Relaxed crystal structures

CuMn2InTe4 (I-42m), relaxed in r2SCAN:
{"group": "I-42m", "cell": {"a": 6.261, "c": 12.558}, "sites": [["Cu", "2a", 0, 0, 0], ["In", "2b", 0, 0, 0.5], ["Mn", "4d", 0, 0.5, 0.25], ["Te", "8i", 0.2343, 0.2343, 0.124]]}

CuMnInTe3 (Cc), relaxed in r2SCAN:
{"group": "Cc", "cell": {"a": 13.269, "b": 7.633, "c": 7.276, "beta": 90.09}, "sites": [["Mn", "4a", 0, 0.1678, 0], ["Cu", "4a", 0.3387, 0.1605, 0.0056], ["In", "4a", 0.6749, 0.176, -0.0079], ["Te", "4a", 0.993, 0.1695, 0.3754], ["Te", "4a", 0.3431, 0.1475, 0.3589], ["Te", "4a", 0.6782, 0.1824, 0.3852]]}

Cu2Mn4Te5 (C2), relaxed in r2SCAN:
{"group": "C2", "cell": {"a": 13.945, "b": 6.126, "c": 9.899, "beta": 134.21}, "sites": [["Cu", "2a", 0, 0, 0], ["Cu", "2a", 0, 0.4386, 0], ["Mn", "4c", 0.0936, 0.4662, 0.3863], ["Mn", "4c", 0.2022, 0.9704, 0.8032], ["Te", "2b", 0, 0.2161, 0.5], ["Te", "4c", 0.0959, 0.7319, 0.9077], ["Te", "4c", 0.2013, 0.2078, 0.3]]}

Li3CuMn2Te4 (P-42m), relaxed in r2SCAN:
{"group": "P-42m", "cell": {"a": 6.243, "c": 6.557}, "sites": [["Cu", "1a", 0, 0, 0], ["Mn", "2e", 0.5, 0, 0], ["Li", "2f", 0.5, 0, 0.5], ["Li", "1b", 0.5, 0.5, 0.5], ["Te", "4n", 0.2435, 0.2435, 0.2425]]}

Li2MnTe2 (P-42m), relaxed in r2SCAN:
{"group": "P-42m", "cell": {"a": 6.362, "c": 6.519}, "sites": [["Li", "1a", 0, 0, 0], ["Mn", "2e", 0.5, 0, 0], ["Li", "2f", 0.5, 0, 0.5], ["Li", "1b", 0.5, 0.5, 0.5], ["Te", "4n", 0.2512, 0.2512, 0.2414]]}

CuMnFeTe3 (Cc), relaxed in r2SCAN:
{"group": "Cc", "cell": {"a": 12.833, "b": 7.382, "c": 7.099, "beta": 90.15}, "sites": [["Mn", "4a", 0, 0.1719, 0], ["Cu", "4a", 0.3316, 0.163, 0.0117], ["Fe", "4a", 0.6689, 0.1672, -0.003], ["Te", "4a", 0.9976, 0.1775, 0.3868], ["Te", "4a", 0.3276, 0.159, 0.3726], ["Te", "4a", 0.676, 0.161, 0.3652]]}

CuMnTeI (I212121), relaxed in HSE06:
{"group": "I2_12_12_1", "cell": {"a": 6.305, "b": 6.324, "c": 12.362}, "sites": [["Mn", "4c", 0, 0.25, 0.1346], ["Cu", "4c", 0, 0.25, 0.6434], ["Te", "4a", 0.2618, 0, 0.25], ["I", "4b", 0.25, 0.5132, 0]]}
